Relaxed point defects in Pr2TeSiO4 (Pbcm)

Each is one defect in a periodic cell, named by the atoms that it adds and removes. Nearby atoms may have rearranged, and its site needn't be the most stable one. Unless it was free, the lattice is the bulk crystal's, which may come from another functional.

One interstitial Pr atom (O32Pr17Si8Te8, charge +3), loosely relaxed in r2SCAN:
65
Lattice="6.3729 -7.2928 0 -6.3729 -7.2928 0 0 0 -11.3018" pbc="T T T"
Si 0.738 -5.471 -11.277
Si -0.802 -8.967 -11.168
O -1.82 -7.672 -11.201
O -4.627 -6.629 -10.986
O -1.708 -3.067 -10.992
O -1.698 -10.295 -10.921
O 1.792 -6.679 -10.942
O 0.249 -1.606 -10.11
O -0.277 -12.587 -10.042
O -0.264 -5.428 -9.952
O 0.198 -8.799 -9.865
Pr -0.568 -10.715 -8.479
Te -3.548 -9.083 -8.479
Te 3.889 -8.405 -8.48
Pr 1.33 -7.061 -8.48
Pr -5.809 -7.011 -8.48
Pr -1.638 -6.987 -8.481
Te 3.109 -4.78 -8.483
Te -3.54 -4.605 -8.479
Pr -0.425 -3.388 -8.482
O 0.197 -8.797 -7.094
O -0.264 -5.427 -7.01
O -0.276 -12.589 -6.917
O 0.247 -1.61 -6.851
O -1.695 -10.298 -6.042
O 1.791 -6.68 -6.018
O -4.628 -6.632 -5.97
O -1.712 -3.068 -5.964
Si -0.802 -8.969 -5.79
O -1.82 -7.675 -5.753
Si 0.738 -5.471 -5.685
Si 0.732 -12.702 -5.628
Si -0.776 -1.791 -5.595
Pr 2.45 -8.968 -5.501
Pr 3.931 -5.306 -5.49
Pr -4.002 -8.943 -5.445
Pr -2.509 -5.234 -5.388
O 1.645 -4.158 -5.33
O 1.632 -11.381 -5.247
O 4.629 -7.821 -5.209
O 0.174 -9.031 -4.459
O -0.279 -5.624 -4.384
O -0.271 -12.853 -4.32
O 0.23 -1.936 -4.285
Pr 0.635 -11.144 -2.83
Te -2.564 -10.328 -2.829
Pr -0.669 -7.502 -2.831
Pr 5.617 -7.531 -2.829
Te -3.773 -6.733 -2.827
Te 2.536 -6.7 -2.828
Pr 0.691 -3.914 -2.828
Te -2.62 -3.069 -2.826
O 0.231 -1.935 -1.374
O -0.271 -12.851 -1.337
O -0.279 -5.624 -1.275
O 0.172 -9.026 -1.199
O 4.63 -7.82 -0.45
O 1.632 -11.379 -0.41
Pr -2.506 -5.231 -0.267
O 1.645 -4.157 -0.329
Pr 2.448 -8.964 -0.16
Pr -4.001 -8.938 -0.213
Pr 3.933 -5.304 -0.165
Si -0.775 -1.789 -0.063
Si 0.733 -12.7 -0.029

One interstitial Pr atom (O32Pr17Si8Te8, charge +4, atomic moments summing to 0.6 μB), loosely relaxed in r2SCAN:
65
Lattice="6.3729 -7.2928 0 -6.3729 -7.2928 0 0 0 -11.3018" pbc="T T T"
Si 0.733 -5.442 -11.251
Si -0.795 -8.984 -11.136
O -1.82 -7.688 -11.032
O -4.556 -6.622 -10.953
O -1.692 -10.318 -10.928
O 1.755 -6.671 -10.914
O -1.73 -3.016 -10.925
O 0.231 -1.561 -10.086
O -0.239 -12.619 -10.05
O 0.266 -8.887 -9.875
O -0.269 -5.378 -9.917
Pr -0.478 -10.759 -8.478
Te -3.599 -9.477 -8.479
Te 3.823 -8.113 -8.481
Pr 1.089 -7.052 -8.481
Pr -5.74 -7.028 -8.48
Pr -1.949 -7.034 -8.479
Te 3.268 -5.007 -8.478
Te -3.597 -4.446 -8.478
Pr -0.575 -3.33 -8.48
O 0.265 -8.884 -7.085
O -0.27 -5.38 -7.045
O -0.238 -12.621 -6.91
O 0.23 -1.562 -6.874
O -1.689 -10.32 -6.034
O 1.755 -6.671 -6.045
O -4.557 -6.624 -6.003
O -1.73 -3.018 -6.032
O -1.822 -7.69 -5.924
Si -0.795 -8.985 -5.822
Si 0.732 -5.443 -5.71
Si 0.771 -12.719 -5.626
Si -0.784 -1.758 -5.61
Pr 2.432 -8.939 -5.511
Pr -3.996 -8.959 -5.446
Pr 3.954 -5.303 -5.433
Pr -2.49 -5.2 -5.378
O 1.663 -4.145 -5.364
O 1.648 -11.384 -5.235
O 4.621 -7.8 -5.199
O 0.153 -9.001 -4.471
O -0.281 -5.6 -4.404
O -0.228 -12.886 -4.315
O 0.228 -1.939 -4.309
Pr 0.654 -11.169 -2.829
Te -2.55 -10.329 -2.83
Pr -0.632 -7.493 -2.83
Pr 5.631 -7.548 -2.829
Te -3.727 -6.756 -2.827
Te 2.526 -6.701 -2.829
Pr 0.692 -3.905 -2.829
Te -2.607 -3.061 -2.829
O -0.227 -12.885 -1.342
O -0.281 -5.598 -1.254
O 0.228 -1.939 -1.348
O 0.152 -9 -1.187
O 4.623 -7.799 -0.46
O 1.649 -11.383 -0.423
Pr -2.488 -5.198 -0.277
O 1.664 -4.144 -0.296
Pr -3.996 -8.957 -0.211
Pr 3.957 -5.301 -0.226
Pr 2.431 -8.937 -0.149
Si 0.772 -12.717 -0.031
Si -0.784 -1.757 -0.047

One interstitial Pr atom (O32Pr17Si8Te8, charge +2, atomic moments summing to 0.6 μB), loosely relaxed in r2SCAN:
65
Lattice="6.3729 -7.2928 0 -6.3729 -7.2928 0 0 0 -11.3018" pbc="T T T"
Si -0.796 -8.997 -11.214
O -4.647 -6.612 -10.957
O -1.779 -3 -11.007
O -1.733 -10.289 -10.934
O 1.726 -6.676 -10.939
O -0.263 -5.215 -10.076
O 0.253 -1.628 -10.098
O -0.296 -12.557 -10.025
O 0.183 -8.83 -9.89
Pr -1.663 -6.735 -8.909
Te 3.928 -8.247 -8.468
Pr -5.766 -6.974 -8.476
Te 2.93 -4.758 -8.489
Pr -0.657 -10.697 -8.446
Te -3.452 -8.945 -8.428
Pr 1.253 -7.178 -8.388
Te -3.616 -4.411 -8.434
Pr -0.449 -3.35 -8.435
O -0.285 -5.439 -7.021
O -0.281 -12.593 -6.906
O 0.336 -9.005 -6.931
O 0.276 -1.61 -6.849
O -1.711 -10.337 -6.016
O -4.632 -6.656 -5.98
O 1.746 -6.717 -5.987
O -1.664 -3.088 -5.969
Si -0.737 -9.078 -5.68
Si 0.722 -5.472 -5.695
Si 0.73 -12.727 -5.615
Si -0.748 -1.796 -5.593
Pr 2.47 -9.056 -5.525
Pr 3.915 -5.361 -5.537
Pr -2.492 -5.305 -5.454
Pr -3.956 -8.962 -5.419
O -1.703 -7.781 -5.414
O 1.651 -4.17 -5.346
O 1.663 -11.444 -5.208
O 4.641 -7.84 -5.214
O -0.285 -5.591 -4.388
O -0.29 -12.877 -4.322
O 0.248 -9.187 -4.348
O 0.256 -1.928 -4.282
Pr -0.692 -7.525 -2.886
Pr 0.707 -3.908 -2.855
Pr 0.651 -11.167 -2.823
Te -2.57 -10.351 -2.81
Pr 5.615 -7.53 -2.823
Te -3.804 -6.741 -2.823
Te 2.543 -6.705 -2.83
Te -2.616 -3.071 -2.845
O 0.226 -1.931 -1.357
O -0.29 -12.855 -1.316
O -0.273 -5.603 -1.341
O 0.184 -9.071 -1.231
O 1.613 -11.369 -0.418
O 4.64 -7.785 -0.438
O 1.695 -4.155 -0.426
Pr -2.527 -5.181 -0.311
Pr -3.999 -8.944 -0.198
Pr 2.439 -8.944 -0.151
Pr 3.921 -5.321 -0.132
Si -0.784 -1.769 -0.052
Si 0.714 -12.684 -0.012
O -1.782 -7.679 -0.011
Si 0.75 -5.43 -0.047

One interstitial Si atom (O32Pr16Si9Te8, charge +4), loosely relaxed in r2SCAN:
65
Lattice="6.3729 -7.2928 0 -6.3729 -7.2928 0 0 0 -11.3018" pbc="T T T"
Si 0.883 -12.764 -11.271
Si -0.814 -9.041 -11.165
O -1.922 -7.729 -11.081
O -1.729 -10.358 -10.956
O 1.694 -6.7 -10.907
O -1.766 -2.885 -10.888
O -4.311 -6.66 -10.788
O -0.27 -5.204 -10.076
O 0.271 -1.534 -10.078
O -0.152 -12.713 -10.012
O 0.239 -8.951 -9.919
Si -2.847 -6.993 -9.736
Te -3.604 -4.317 -8.559
Pr -0.5 -10.795 -8.462
Te -3.255 -9.132 -8.474
Te 3.599 -8 -8.485
Pr 0.621 -7.021 -8.476
Te 3.003 -4.91 -8.516
Pr -0.67 -3.348 -8.514
Pr -5.818 -7.087 -8.332
O 0.258 -8.977 -7.008
O -0.287 -5.267 -7.014
O -0.261 -12.645 -6.891
O 0.248 -1.692 -6.912
O -1.726 -10.386 -6.057
O -4.607 -6.714 -6.056
O 1.671 -6.704 -6.071
O -1.765 -3.048 -6.04
Si -0.756 -9.127 -5.718
Si 0.739 -5.42 -5.724
Si 0.78 -12.769 -5.62
Pr 2.433 -9.016 -5.605
Pr -2.452 -5.346 -5.592
Si -0.774 -1.826 -5.632
Pr 3.937 -5.386 -5.505
Pr -3.936 -9.009 -5.408
O -1.703 -7.83 -5.395
O 1.727 -11.493 -5.261
O 4.667 -7.831 -5.258
O 1.714 -4.168 -5.332
O 0.265 -9.265 -4.415
O -0.286 -5.559 -4.426
O -0.219 -12.918 -4.314
O 0.248 -1.976 -4.334
Pr -0.633 -7.552 -3.006
Pr 5.649 -7.578 -2.867
Te 2.552 -6.746 -2.854
Pr 0.713 -3.957 -2.907
Te -2.597 -3.03 -2.873
Pr 0.721 -11.233 -2.832
Te -2.497 -10.438 -2.846
Te -3.722 -6.789 -2.783
O -0.242 -5.637 -1.356
O -0.093 -13.026 -1.268
O 0.202 -1.96 -1.337
O 0.102 -8.99 -1.211
O 4.625 -7.75 -0.46
O 1.7 -11.428 -0.419
Pr -2.332 -4.954 -0.417
O 1.73 -4.212 -0.446
Pr -4.025 -9.207 -0.308
Pr 4.009 -5.388 -0.197
Pr 2.383 -8.913 -0.109
Si 0.754 -5.457 -0.037
Si -0.775 -1.68 -0.028

One interstitial Si atom (O32Pr16Si9Te8, charge +3, atomic moments summing to 0.5 μB), loosely relaxed in r2SCAN:
65
Lattice="6.3729 -7.2928 0 -6.3729 -7.2928 0 0 0 -11.3018" pbc="T T T"
Si 0.809 -12.685 -11.24
O -1.665 -10.383 -10.949
O 1.789 -6.718 -10.935
O -1.667 -3.042 -10.942
O -4.423 -6.557 -10.7
O -0.235 -5.316 -10.097
O 0.319 -1.62 -10.053
O -0.22 -12.645 -9.967
O 0.268 -8.937 -10.01
Si -3.304 -6.296 -9.366
Pr -0.656 -10.7 -8.497
Te -3.063 -8.557 -8.487
Te 3.654 -8.104 -8.478
Pr 0.706 -7.037 -8.514
Te 2.74 -4.474 -8.497
Pr -0.589 -3.436 -8.542
Te 2.628 -11.379 -8.417
Pr -6.036 -7.145 -8.285
O 0.247 -8.955 -7.002
O -0.332 -5.354 -6.989
O -0.318 -12.582 -6.907
O 0.277 -1.797 -6.912
O -1.761 -10.336 -6.084
O -4.704 -6.719 -6.073
O 1.696 -6.71 -6.08
O -1.764 -3.11 -6.011
Si -0.769 -9.099 -5.707
Si 0.705 -5.475 -5.698
Si 0.722 -12.75 -5.629
Pr 2.434 -9.001 -5.558
Pr 3.891 -5.386 -5.566
Si -0.764 -1.887 -5.634
Pr -3.95 -9.05 -5.464
Pr -2.467 -5.39 -5.518
O 4.699 -7.865 -5.301
O -1.735 -7.83 -5.34
O 1.666 -4.208 -5.299
O 1.699 -11.501 -5.247
O 0.253 -9.255 -4.41
O -0.292 -5.625 -4.385
O -0.283 -12.907 -4.332
O 0.254 -2 -4.332
Te -2.517 -10.457 -2.859
Pr -0.679 -7.625 -2.877
Pr 5.666 -7.588 -2.852
Te 2.574 -6.791 -2.87
Pr 0.775 -3.971 -2.891
Te -2.553 -3.093 -2.875
Pr 0.717 -11.233 -2.83
Te -3.804 -6.794 -2.827
O -0.149 -5.649 -1.385
O 0.304 -9.246 -1.312
O 0.305 -1.969 -1.33
O -0.144 -12.975 -1.235
Pr -2.27 -5.211 -0.472
O 1.748 -11.443 -0.378
O -1.71 -7.856 -0.407
O 4.692 -7.837 -0.425
O 1.774 -4.217 -0.445
Pr -3.879 -9.145 -0.213
Pr 2.476 -9.009 -0.111
Pr 3.981 -5.435 -0.096
Si -0.721 -9.099 -0.02
Si 0.821 -5.481 -0.046
Si -0.7 -1.787 -0.03

O in place of one Pr atom (O33Pr15Si8Te8, charge -1), loosely relaxed in r2SCAN:
64
Lattice="6.3729 -7.2928 0 -6.3729 -7.2928 0 0 0 -11.3018" pbc="T T T"
Si -0.84 -9.074 -11.289
O -1.865 -10.293 -10.974
O 1.673 -6.702 -10.953
O -4.551 -6.585 -10.994
O -1.808 -3.022 -10.99
O -0.368 -12.475 -10.145
O -0.335 -5.274 -10.059
O 0.294 -1.768 -10.143
O 0.187 -8.971 -10.013
Te 2.66 -11.218 -8.538
Pr -0.677 -10.819 -8.483
Te 3.35 -8.483 -8.479
Te 2.715 -4.599 -8.496
Pr -0.483 -3.274 -8.527
Te -2.98 -8.465 -8.4
Pr 0.318 -7.043 -8.423
O -2.027 -6.712 -8.019
O -0.351 -12.516 -6.855
O 0.186 -9.027 -6.919
O -0.209 -5.143 -6.932
O 0.274 -1.878 -6.813
O -4.592 -6.687 -5.987
O 1.65 -6.725 -6.044
O -1.837 -10.388 -5.927
O -1.87 -3.087 -5.946
Pr -2.457 -5.506 -5.834
Si 0.732 -12.783 -5.682
Si -0.827 -9.159 -5.635
Si 0.741 -5.435 -5.633
Si -0.821 -1.887 -5.619
Pr 2.376 -9.083 -5.493
Pr -4.037 -9.019 -5.488
Pr 3.941 -5.4 -5.544
O -1.75 -7.863 -5.277
O 4.615 -7.868 -5.299
O 1.673 -11.5 -5.249
O 1.72 -4.216 -5.179
O -0.327 -5.616 -4.383
O -0.265 -12.966 -4.341
O 0.195 -9.277 -4.332
O 0.163 -1.996 -4.279
Pr -0.79 -7.571 -2.853
Te -3.82 -6.738 -2.853
Pr 0.676 -11.263 -2.844
Te -2.608 -10.411 -2.792
Pr 5.593 -7.577 -2.843
Te 2.49 -6.769 -2.843
Pr 0.659 -3.938 -2.82
Te -2.638 -3.086 -2.794
O 0.192 -1.933 -1.376
O -0.266 -12.953 -1.348
O 0.162 -9.21 -1.305
O -0.32 -5.618 -1.328
O 1.632 -11.438 -0.472
O 4.619 -7.804 -0.372
O 1.638 -4.187 -0.432
O -1.76 -7.759 -0.302
Pr 2.358 -8.995 -0.19
Pr 3.916 -5.328 -0.159
Pr -4.017 -8.917 -0.128
Pr -2.505 -5.319 -0.14
Si 0.717 -12.735 -0.008
Si 0.698 -5.458 -0.022
Si -0.796 -1.799 -0.045

O in place of one Pr atom (O33Pr15Si8Te8, charge -3), loosely relaxed in r2SCAN:
64
Lattice="6.3729 -7.2928 0 -6.3729 -7.2928 0 0 0 -11.3018" pbc="T T T"
Pr -2.425 -5.52 -11.252
Pr -3.931 -9.095 -11.14
Pr 4.021 -5.543 -11.06
O -1.72 -3.149 -11.055
O -4.557 -6.73 -11.048
O -1.75 -10.337 -10.89
O 1.723 -6.738 -10.877
O -0.156 -12.401 -10.088
O 0.298 -1.834 -10.097
O 0.331 -9.02 -10.048
O -0.223 -5.294 -10.02
O 4.061 -6.471 -8.965
Te 3.571 -8.364 -8.584
Pr -0.621 -10.748 -8.469
Te -2.449 -7.682 -8.489
Pr 0.717 -7.015 -8.506
Pr -0.564 -3.304 -8.461
Te 2.665 -11.387 -8.444
Te 2.553 -3.978 -8.392
O 0.34 -8.966 -6.925
O -0.238 -5.31 -6.931
O 0.297 -1.761 -6.886
O -0.305 -12.494 -6.843
O -1.712 -10.302 -6.063
O 1.794 -6.681 -6.095
O -1.713 -3.076 -5.971
O -4.575 -6.699 -5.922
Pr -3.94 -9.038 -5.823
Si 0.768 -12.777 -5.669
Si -0.71 -9.088 -5.662
Pr -2.447 -5.472 -5.675
Si 0.785 -5.462 -5.656
Pr 2.484 -9.105 -5.6
Pr 3.982 -5.395 -5.646
Si -0.723 -1.821 -5.633
O -1.645 -7.818 -5.268
O 4.672 -7.835 -5.325
O 1.717 -11.497 -5.232
O 1.732 -4.203 -5.232
O 0.3 -9.256 -4.359
O -0.222 -5.638 -4.359
O -0.242 -12.945 -4.335
O 0.292 -1.935 -4.327
Te -2.567 -10.329 -2.878
Te -2.546 -3.043 -2.881
Pr 0.744 -11.27 -2.837
Pr -0.71 -7.586 -2.824
Pr 5.697 -7.569 -2.806
Te -3.698 -6.653 -2.836
Te 2.607 -6.713 -2.82
Pr 0.79 -3.923 -2.834
O 0.312 -1.986 -1.351
O -0.222 -12.953 -1.293
O 0.276 -9.319 -1.312
O -0.229 -5.622 -1.297
O 1.8 -11.527 -0.476
O -1.643 -7.862 -0.413
O 4.695 -7.911 -0.39
O 1.768 -4.226 -0.395
Pr 2.474 -9.158 -0.117
Si -0.718 -1.901 -0.053
Si 0.824 -12.773 -0.001
Si -0.726 -9.145 -0.001
Si 0.791 -5.465 -0.006

O in place of one Pr atom (O33Pr15Si8Te8, charge -5), loosely relaxed in r2SCAN:
64
Lattice="6.3729 -7.2928 0 -6.3729 -7.2928 0 0 0 -11.3018" pbc="T T T"
Pr 2.645 -9.466 -11.201
O -1.58 -10.386 -10.864
O 1.697 -6.751 -10.903
O -1.512 -2.807 -10.747
O -4.349 -6.412 -10.45
O -0.308 -12.734 -10.038
O 0.402 -9.017 -9.993
O -0.145 -5.258 -9.948
O 0.461 -1.565 -9.944
Pr 0.765 -6.967 -8.554
Pr -0.631 -3.316 -8.627
Pr -0.668 -10.664 -8.521
Pr -5.519 -6.925 -8.474
Te 2.577 -11.317 -8.351
Te -2.496 -7.927 -8.376
Te 3.881 -7.79 -8.431
Te 2.676 -4.206 -8.428
O -0.259 -5.303 -6.956
O -0.252 -12.569 -6.93
O 0.331 -8.953 -6.929
O 0.379 -1.661 -6.934
O -4.624 -6.666 -6.059
O 1.723 -6.701 -6.069
O -1.641 -10.356 -5.988
O -1.621 -3.065 -6.04
Pr 2.518 -9.121 -5.679
Pr 3.94 -5.483 -5.672
Si 0.761 -5.443 -5.67
Si -0.659 -1.803 -5.661
Si 0.754 -12.732 -5.634
Pr -3.856 -9.083 -5.605
Si -0.675 -9.086 -5.632
Pr -2.41 -5.423 -5.646
O 4.723 -7.85 -5.316
O 1.742 -4.196 -5.288
O 1.721 -11.491 -5.228
O -1.65 -7.833 -5.246
O -0.278 -12.909 -4.374
O -0.26 -5.59 -4.384
O 0.343 -1.94 -4.362
O 0.348 -9.214 -4.349
Te -3.756 -6.695 -2.91
Te 2.64 -6.647 -2.927
Te -2.586 -3.036 -2.914
Te -2.567 -10.287 -2.827
Pr 0.716 -11.214 -2.743
Pr -0.663 -7.528 -2.719
Pr 5.722 -7.547 -2.716
Pr 0.76 -3.938 -2.748
O -0.495 -12.676 -1.373
O -0.16 -5.653 -1.365
O 0.416 -9.264 -1.301
O 0.204 -2.197 -1.348
O -5.875 -7.346 -0.595
O 1.543 -11.591 -0.493
O 4.508 -7.872 -0.454
O -1.532 -7.917 -0.431
O 1.762 -4.269 -0.412
Pr -3.834 -8.513 -0.09
Si 0.752 -12.995 -0.05
Si -0.602 -9.164 -0.003
Si 0.729 -5.479 -0.007
Pr 3.893 -5.439 -0.039
Si -0.55 -1.535 -0.01

O in place of one Pr atom (O33Pr15Si8Te8, charge -2, atomic moments summing to 0.6 μB), loosely relaxed in r2SCAN:
64
Lattice="6.3729 -7.2928 0 -6.3729 -7.2928 0 0 0 -11.3018" pbc="T T T"
Si -0.832 -9.068 -11.281
O -1.837 -10.305 -10.971
O -4.585 -6.625 -11.03
O -1.815 -3.021 -10.99
O 1.646 -6.69 -10.932
O -0.39 -12.51 -10.148
O -0.354 -5.254 -10.052
O 0.279 -1.774 -10.143
O 0.189 -8.954 -9.999
Te 2.615 -11.313 -8.552
Pr -0.644 -10.826 -8.49
Te 3.536 -8.091 -8.471
Te 2.648 -4.397 -8.509
Pr -0.615 -3.228 -8.516
Te -2.945 -8.486 -8.384
Pr 0.41 -7.003 -8.424
O -1.919 -6.767 -7.971
O -0.359 -12.557 -6.873
O 0.194 -9.026 -6.928
O -0.2 -5.105 -6.941
O 0.268 -1.88 -6.804
O 1.628 -6.713 -6.056
O -4.611 -6.725 -5.972
O -1.861 -3.101 -5.955
O -1.807 -10.418 -5.92
Pr -2.46 -5.548 -5.895
Si 0.724 -12.807 -5.694
Si -0.814 -9.173 -5.638
Pr 2.386 -9.144 -5.622
Pr 3.93 -5.462 -5.624
Si 0.732 -5.418 -5.637
Si -0.817 -1.901 -5.604
Pr -4.032 -9.054 -5.501
O 1.666 -11.52 -5.277
O -1.748 -7.889 -5.263
O 4.616 -7.895 -5.252
O 1.73 -4.22 -5.171
O -0.279 -12.968 -4.354
O -0.339 -5.609 -4.393
O 0.221 -9.282 -4.345
O 0.169 -2.016 -4.269
Pr 0.68 -11.258 -2.851
Pr -0.781 -7.573 -2.857
Te -3.797 -6.727 -2.863
Te -2.614 -10.391 -2.775
Pr 5.585 -7.577 -2.844
Te 2.494 -6.738 -2.84
Pr 0.656 -3.943 -2.814
Te -2.668 -3.059 -2.788
O -0.287 -12.946 -1.357
O 0.194 -1.942 -1.378
O 0.182 -9.198 -1.286
O -0.338 -5.616 -1.321
O 1.614 -11.454 -0.461
O 4.62 -7.813 -0.407
O 1.627 -4.189 -0.436
O -1.767 -7.764 -0.29
Pr 2.368 -9.032 -0.057
Pr -4.022 -8.948 -0.1
Pr 3.898 -5.36 -0.116
Pr -2.529 -5.336 -0.115
Si -0.798 -1.801 -0.053
Si 0.697 -12.755 -0.013
Si 0.676 -5.447 -0.014

O in place of one Si atom (O33Pr16Si7Te8, charge +2), loosely relaxed in r2SCAN:
64
Lattice="6.3729 -7.2928 0 -6.3729 -7.2928 0 0 0 -11.3018" pbc="T T T"
Pr -2.474 -5.496 -11.275
Pr -3.884 -9.27 -11.143
O -1.676 -10.386 -10.944
O 1.762 -6.734 -10.905
O -1.595 -3.105 -10.942
O 1.584 -12.547 -10.829
O 0.295 -1.573 -10.061
O 0.299 -8.98 -10.019
O -0.241 -5.349 -10.031
O -3.653 -7.263 -9.799
O -0.952 -12.88 -9.503
Te 2.534 -11.045 -8.743
Pr -5.784 -6.903 -8.631
Pr -0.778 -10.744 -8.54
Te 3.532 -8.372 -8.462
Pr 0.718 -7.027 -8.518
Te 2.524 -4.13 -8.465
Pr -0.578 -3.395 -8.537
Te -2.447 -7.679 -8.249
O -0.282 -5.293 -6.969
O 0.188 -1.586 -7.036
O -0.265 -12.563 -6.948
O 0.223 -9.013 -6.932
O -4.628 -6.676 -6.075
O 1.712 -6.709 -6.128
O -1.747 -3.075 -6.106
O -1.802 -10.414 -5.968
Pr -4.035 -9.168 -5.848
Si 0.751 -12.74 -5.674
Si -0.812 -9.15 -5.659
Si 0.735 -5.47 -5.682
Pr 3.918 -5.491 -5.713
Pr -2.455 -5.418 -5.652
Si -0.802 -1.8 -5.72
Pr 2.364 -9.09 -5.481
O -1.798 -7.858 -5.464
O 1.735 -11.499 -5.283
O 4.58 -7.856 -5.318
O 1.719 -4.238 -5.232
O 0.242 -1.949 -4.456
O -0.283 -12.925 -4.41
O -0.302 -5.644 -4.405
O 0.157 -9.281 -4.327
Te -2.987 -9.601 -2.855
Te 2.547 -6.682 -2.911
Te -2.618 -3.286 -2.863
Pr -0.53 -7.504 -2.791
Pr 5.576 -7.522 -2.849
Pr 0.613 -3.889 -2.844
Pr 0.56 -11.3 -2.706
Te -3.707 -6.9 -2.718
O -0.765 -12.766 -1.736
O 0.286 -9.292 -1.316
O -0.234 -5.629 -1.305
O 0.329 -1.926 -1.334
O 1.914 -11.56 -0.564
O -1.668 -7.869 -0.358
O 4.65 -7.903 -0.446
O 1.752 -4.228 -0.445
Pr 2.49 -9.097 -0.129
Si -0.7 -1.821 -0.059
Si -0.702 -9.118 0
Si 0.796 -5.484 -0.022
Pr 4.1 -5.512 -0.03

O in place of one Si atom (O33Pr16Si7Te8, charge +4), loosely relaxed in r2SCAN:
64
Lattice="6.3729 -7.2928 0 -6.3729 -7.2928 0 0 0 -11.3018" pbc="T T T"
Si -0.711 -9.112 -11.273
Pr -2.388 -5.462 -11.27
Si 0.822 -5.479 -11.296
Pr -3.892 -9.192 -11.08
O 0.686 -13.054 -10.98
O -1.628 -3.082 -10.983
O -1.694 -10.363 -10.877
O 1.781 -6.731 -10.897
O -4.518 -6.456 -10.335
O 0.322 -8.981 -9.998
O -0.222 -5.345 -10.013
O 0.295 -1.648 -9.972
O -0.278 -12.789 -9.911
Te 2.627 -11.204 -8.666
Pr -0.716 -10.631 -8.459
Te 3.471 -8.544 -8.455
Pr 0.65 -7.058 -8.457
Te 2.687 -4.402 -8.467
Pr -0.515 -3.476 -8.54
Te -2.594 -7.741 -8.444
Pr -5.737 -7.117 -8.352
O -0.291 -12.607 -6.997
O 0.227 -9.006 -6.878
O -0.286 -5.282 -6.924
O 0.183 -1.798 -6.917
O -4.697 -6.743 -6.079
O 1.697 -6.721 -6.071
O -1.786 -10.397 -5.941
Pr -3.985 -9.199 -5.775
O -1.843 -3.122 -5.762
Si 0.721 -12.76 -5.687
Pr -2.46 -5.529 -5.672
Si -0.808 -9.132 -5.596
Si 0.738 -5.464 -5.633
Pr 3.907 -5.492 -5.64
Si -0.815 -1.867 -5.59
Pr 2.353 -9.076 -5.473
O 1.725 -11.543 -5.301
O 4.603 -7.861 -5.315
O -1.763 -7.863 -5.228
O 1.739 -4.236 -5.202
O -0.298 -12.931 -4.422
O -0.292 -5.617 -4.354
O 0.196 -9.308 -4.29
O 0.216 -1.974 -4.316
Te 2.555 -6.732 -2.852
Te -2.551 -3.369 -2.932
Pr 0.557 -11.251 -2.78
Te -2.932 -9.653 -2.779
Pr -0.549 -7.499 -2.794
Pr 5.614 -7.482 -2.79
Pr 0.686 -3.896 -2.782
Te -3.795 -6.987 -2.658
O -0.877 -12.627 -1.818
O 2.601 -11.211 -1.382
O 0.287 -9.326 -1.274
O -0.231 -5.6 -1.267
O 0.339 -1.906 -1.274
O -1.662 -7.847 -0.354
O 4.691 -7.838 -0.365
O 1.78 -4.211 -0.4
Pr 2.496 -9.007 -0.169
Pr 4.051 -5.446 -0.104
Si -0.689 -1.798 -0.004

O in place of one Si atom (O33Pr16Si7Te8, charge -2), relaxed in r2SCAN:
64
Lattice="6.3729 -7.2928 0 -6.3729 -7.2928 0 0 0 -11.3018" pbc="T T T"
Pr -2.767 -5.323 -11.298
Pr 2.4 -9.273 -11.211
Si -0.757 -9.129 -11.248
Pr 4.048 -5.626 -11.226
O -1.715 -10.408 -10.898
O 1.61 -6.769 -10.894
O -1.663 -3.14 -10.861
O 0.275 -1.613 -10.072
O -0.336 -5.329 -10.005
O 0.227 -8.98 -9.942
O -3.8 -7.238 -9.934
O -0.716 -12.774 -9.611
Pr -0.737 -10.776 -8.534
Te 3.702 -7.952 -8.457
Pr 0.725 -6.979 -8.528
Pr -5.813 -6.921 -8.521
Te 2.482 -4.094 -8.453
Pr -0.739 -3.365 -8.5
Te -2.557 -7.719 -8.399
Te 2.551 -11.523 -8.347
O 0.178 -8.905 -7
O 0.254 -1.617 -7.011
O -0.341 -5.334 -6.946
O -0.325 -12.599 -6.826
O -1.771 -10.358 -6.104
O 1.699 -6.713 -6.119
O -1.678 -3.042 -6.058
O -4.697 -6.719 -5.92
Pr -3.99 -9.15 -5.713
Si -0.811 -9.097 -5.696
Pr 2.362 -9.109 -5.667
Si 0.687 -5.517 -5.669
Si -0.738 -1.753 -5.706
Pr -2.53 -5.467 -5.625
Pr 3.903 -5.449 -5.572
Si 0.7 -12.748 -5.541
O -1.863 -7.865 -5.425
O 4.648 -7.818 -5.309
O 1.688 -11.501 -5.204
O 1.644 -4.264 -5.233
O 0.195 -9.176 -4.416
O -0.308 -5.741 -4.381
O 0.302 -1.946 -4.44
O -0.327 -12.919 -4.28
Te -2.279 -3.173 -3.32
Te -2.617 -10.365 -2.907
Te 2.501 -6.9 -2.876
Pr -0.747 -7.625 -2.771
Pr 5.622 -7.556 -2.799
Pr 0.774 -4.021 -2.825
Te -3.85 -6.784 -2.651
Pr 0.67 -11.44 -2.272
O 2.996 -10.749 -1.748
O -0.702 -12.994 -1.481
O -0.356 -5.628 -1.311
O 0.288 -2.056 -1.313
O 0.258 -9.254 -1.235
O 4.585 -8.027 -0.476
O 1.673 -4.293 -0.427
O -1.748 -7.917 -0.348
O 1.604 -11.49 -0.044
Pr -3.892 -9.27 -0.014
Si 0.658 -5.511 -0.011
Si -0.738 -1.887 -0.035
